Relaxed crystal structures

Ir16Si15Sb (Cm), relaxed in r2SCAN:
{"group": "Cm", "cell": {"a": 11.097, "b": 13.358, "c": 8.344, "beta": 131.46}, "sites": [["Ir", "2a", 0, 0, 0], ["Ir", "2a", 0.2044, 0, 0.9167], ["Ir", "2a", 0.4895, 0, 0.9945], ["Ir", "2a", 0.7052, 0, 0.9078], ["Ir", "4b", 0.0107, 0.1427, 0.525], ["Ir", "4b", 0.2026, 0.123, 0.4139], ["Ir", "4b", 0.2048, 0.3631, 0.4241], ["Ir", "4b", 0.2058, 0.2586, 0.9213], ["Ir", "4b", 0.4957, 0.1254, 0.5005], ["Ir", "4b", 0.4995, 0.2412, 0.0081], ["Si", "2a", 0.2167, 0, 0.6389], ["Si", "2a", 0.2937, 0, 0.2775], ["Si", "2a", 0.7297, 0, 0.6356], ["Si", "4b", 0.2363, 0.2468, 0.6576], ["Si", "4b", 0.2915, 0.2475, 0.2736], ["Si", "4b", 0.4037, 0.1261, 0.1407], ["Si", "4b", 0.4163, 0.3739, 0.1422], ["Si", "4b", 0.4744, 0.1215, 0.7716], ["Si", "4b", 0.4785, 0.3698, 0.7856], ["Sb", "2a", 0.804, 0, 0.2997]]}

NiIr16Si15 (Cm), relaxed in r2SCAN:
{"group": "Cm", "cell": {"a": 11.226, "b": 12.239, "c": 8.545, "beta": 130.82}, "sites": [["Ni", "2a", 0, 0, 0], ["Ir", "2a", 0.0376, 0, 0.7376], ["Ir", "2a", 0.2479, 0, 0.6591], ["Ir", "2a", 0.5382, 0, 0.7437], ["Ir", "2a", 0.7295, 0, 0.6321], ["Ir", "4b", 0.0332, 0.3755, 0.2374], ["Ir", "4b", 0.0369, 0.2458, 0.7441], ["Ir", "4b", 0.0431, 0.1318, 0.2626], ["Ir", "4b", 0.2426, 0.3776, 0.1564], ["Ir", "4b", 0.2442, 0.1335, 0.1619], ["Ir", "4b", 0.2462, 0.2559, 0.664], ["Si", "2a", 0.4452, 0, 0.3853], ["Si", "2a", 0.5094, 0, 0.0021], ["Si", "2a", 0.9605, 0, 0.3966], ["Si", "4b", 0.0096, 0.2451, 0.0064], ["Si", "4b", 0.2694, 0.1253, 0.8963], ["Si", "4b", 0.2826, 0.3852, 0.9054], ["Si", "4b", 0.3225, 0.3772, 0.5032], ["Si", "4b", 0.328, 0.1265, 0.5096], ["Si", "4b", 0.4578, 0.2513, 0.4001]]}

Ir16GaSi15 (Cm), relaxed in r2SCAN:
{"group": "Cm", "cell": {"a": 11.163, "b": 12.787, "c": 8.444, "beta": 131.37}, "sites": [["Ir", "2a", 0, 0, 0], ["Ir", "2a", 0.2007, 0, 0.9043], ["Ir", "2a", 0.4892, 0, 0.9867], ["Ir", "2a", 0.6958, 0, 0.9055], ["Ir", "4b", 0.1948, 0.3682, 0.3873], ["Ir", "4b", 0.1974, 0.2562, 0.9003], ["Ir", "4b", 0.2014, 0.1261, 0.4051], ["Ir", "4b", 0.49, 0.1358, 0.4853], ["Ir", "4b", 0.49, 0.2581, 0.9855], ["Ir", "4b", 0.4948, 0.3785, 0.4902], ["Ga", "2a", 0.7157, 0, 0.6269], ["Si", "2a", 0.2258, 0, 0.6363], ["Si", "2a", 0.295, 0, 0.2657], ["Si", "2a", 0.7784, 0, 0.2556], ["Si", "4b", 0.2247, 0.2515, 0.6356], ["Si", "4b", 0.2809, 0.2528, 0.2489], ["Si", "4b", 0.4037, 0.1278, 0.131], ["Si", "4b", 0.41, 0.3782, 0.137], ["Si", "4b", 0.4662, 0.1264, 0.7573], ["Si", "4b", 0.4657, 0.3783, 0.7505]]}

Ir16Si15As (Cm), relaxed in r2SCAN:
{"group": "Cm", "cell": {"a": 11.045, "b": 13.333, "c": 8.313, "beta": 131.62}, "sites": [["Ir", "2a", 0, 0, 0], ["Ir", "2a", 0.2048, 0, 0.9121], ["Ir", "2a", 0.4985, 0, 0.0014], ["Ir", "2a", 0.7061, 0, 0.9105], ["Ir", "4b", 0.0006, 0.2526, 0.9985], ["Ir", "4b", 0.0017, 0.1224, 0.5012], ["Ir", "4b", 0.2022, 0.1343, 0.4031], ["Ir", "4b", 0.2055, 0.255, 0.9088], ["Ir", "4b", 0.2069, 0.3752, 0.4122], ["Ir", "4b", 0.4991, 0.1306, 0.4938], ["Si", "2a", 0.4748, 0, 0.2743], ["Si", "2a", 0.9102, 0, 0.6382], ["Si", "2a", 0.9796, 0, 0.2713], ["Si", "4b", 0.2282, 0.1274, 0.1334], ["Si", "4b", 0.2296, 0.3768, 0.1409], ["Si", "4b", 0.2931, 0.1268, 0.7735], ["Si", "4b", 0.2973, 0.3749, 0.7726], ["Si", "4b", 0.4118, 0.2525, 0.6412], ["Si", "4b", 0.4742, 0.2524, 0.2681], ["As", "2a", 0.4022, 0, 0.6257]]}

Ir16Si15P (Cm), relaxed in r2SCAN:
{"group": "Cm", "cell": {"a": 11.021, "b": 13.316, "c": 8.284, "beta": 131.65}, "sites": [["Ir", "2a", 0, 0, 0], ["Ir", "2a", 0.2034, 0, 0.905], ["Ir", "2a", 0.4935, 0, 0.9905], ["Ir", "2a", 0.7018, 0, 0.9059], ["Ir", "4b", 0.0008, 0.2465, 0.0014], ["Ir", "4b", 0.2021, 0.378, 0.4055], ["Ir", "4b", 0.2035, 0.2511, 0.9068], ["Ir", "4b", 0.205, 0.1232, 0.4152], ["Ir", "4b", 0.4977, 0.1232, 0.4978], ["Ir", "4b", 0.4978, 0.3804, 0.497], ["Si", "2a", 0.2947, 0, 0.2666], ["Si", "2a", 0.7279, 0, 0.6378], ["Si", "2a", 0.7882, 0, 0.2619], ["Si", "4b", 0.2271, 0.2521, 0.6342], ["Si", "4b", 0.2977, 0.2507, 0.2756], ["Si", "4b", 0.4067, 0.1263, 0.1361], ["Si", "4b", 0.4078, 0.3756, 0.1358], ["Si", "4b", 0.4748, 0.3757, 0.7687], ["Si", "4b", 0.478, 0.128, 0.7739], ["P", "2a", 0.2293, 0, 0.6366]]}

CoIr16Si15 (Cm), relaxed in r2SCAN:
{"group": "Cm", "cell": {"a": 11.213, "b": 12.396, "c": 8.514, "beta": 130.98}, "sites": [["Co", "2a", 0, 0, 0], ["Ir", "2a", 0.0339, 0, 0.7288], ["Ir", "2a", 0.2417, 0, 0.6469], ["Ir", "2a", 0.5311, 0, 0.7297], ["Ir", "2a", 0.7255, 0, 0.6216], ["Ir", "4b", 0.0282, 0.375, 0.226], ["Ir", "4b", 0.0321, 0.2458, 0.7323], ["Ir", "4b", 0.0387, 0.1345, 0.2518], ["Ir", "4b", 0.2384, 0.1352, 0.1476], ["Ir", "4b", 0.2375, 0.3784, 0.1446], ["Ir", "4b", 0.241, 0.2596, 0.651], ["Si", "2a", 0.4368, 0, 0.369], ["Si", "2a", 0.5038, 0, 0.9913], ["Si", "2a", 0.9558, 0, 0.3833], ["Si", "4b", 0.0042, 0.2464, 0.9938], ["Si", "4b", 0.2641, 0.1266, 0.8807], ["Si", "4b", 0.2745, 0.3851, 0.892], ["Si", "4b", 0.3194, 0.378, 0.4931], ["Si", "4b", 0.3238, 0.1271, 0.4992], ["Si", "4b", 0.4519, 0.2512, 0.3883]]}

Ir16ZnSi15 (Cm), relaxed in r2SCAN:
{"group": "Cm", "cell": {"a": 11.244, "b": 12.382, "c": 8.536, "beta": 131.14}, "sites": [["Ir", "2a", 0, 0, 0], ["Ir", "2a", 0.197, 0, 0.8992], ["Ir", "2a", 0.4849, 0, 0.9815], ["Ir", "2a", 0.6937, 0, 0.9055], ["Ir", "4b", 0.1919, 0.3703, 0.3819], ["Ir", "4b", 0.1951, 0.2532, 0.897], ["Ir", "4b", 0.1976, 0.126, 0.4014], ["Ir", "4b", 0.4863, 0.1348, 0.4813], ["Ir", "4b", 0.4867, 0.2578, 0.9797], ["Ir", "4b", 0.4911, 0.3782, 0.485], ["Zn", "2a", 0.7181, 0, 0.635], ["Si", "2a", 0.224, 0, 0.6368], ["Si", "2a", 0.2878, 0, 0.2572], ["Si", "2a", 0.7735, 0, 0.2461], ["Si", "4b", 0.2221, 0.254, 0.6339], ["Si", "4b", 0.2752, 0.2521, 0.2421], ["Si", "4b", 0.4052, 0.1266, 0.1334], ["Si", "4b", 0.4086, 0.3778, 0.1355], ["Si", "4b", 0.4582, 0.3806, 0.7407], ["Si", "4b", 0.462, 0.1264, 0.7483]]}

Ir16SnSi15 (Cm), relaxed in r2SCAN:
{"group": "Cm", "cell": {"a": 11.142, "b": 13.191, "c": 8.381, "beta": 131.42}, "sites": [["Ir", "2a", 0, 0, 0], ["Ir", "2a", 0.2045, 0, 0.9186], ["Ir", "2a", 0.4881, 0, 0.9947], ["Ir", "2a", 0.7051, 0, 0.9068], ["Ir", "4b", 0.0014, 0.2599, 0.0102], ["Ir", "4b", 0.0158, 0.1441, 0.53], ["Ir", "4b", 0.206, 0.122, 0.4162], ["Ir", "4b", 0.2074, 0.3604, 0.4266], ["Ir", "4b", 0.2082, 0.2609, 0.9243], ["Ir", "4b", 0.4979, 0.1245, 0.5012], ["Sn", "2a", 0.8039, 0, 0.3014], ["Si", "2a", 0.2145, 0, 0.6406], ["Si", "2a", 0.2931, 0, 0.2755], ["Si", "2a", 0.732, 0, 0.6358], ["Si", "4b", 0.2403, 0.2468, 0.664], ["Si", "4b", 0.2929, 0.2486, 0.2748], ["Si", "4b", 0.4066, 0.1264, 0.1441], ["Si", "4b", 0.42, 0.3756, 0.1501], ["Si", "4b", 0.4767, 0.1205, 0.772], ["Si", "4b", 0.4797, 0.3693, 0.785]]}
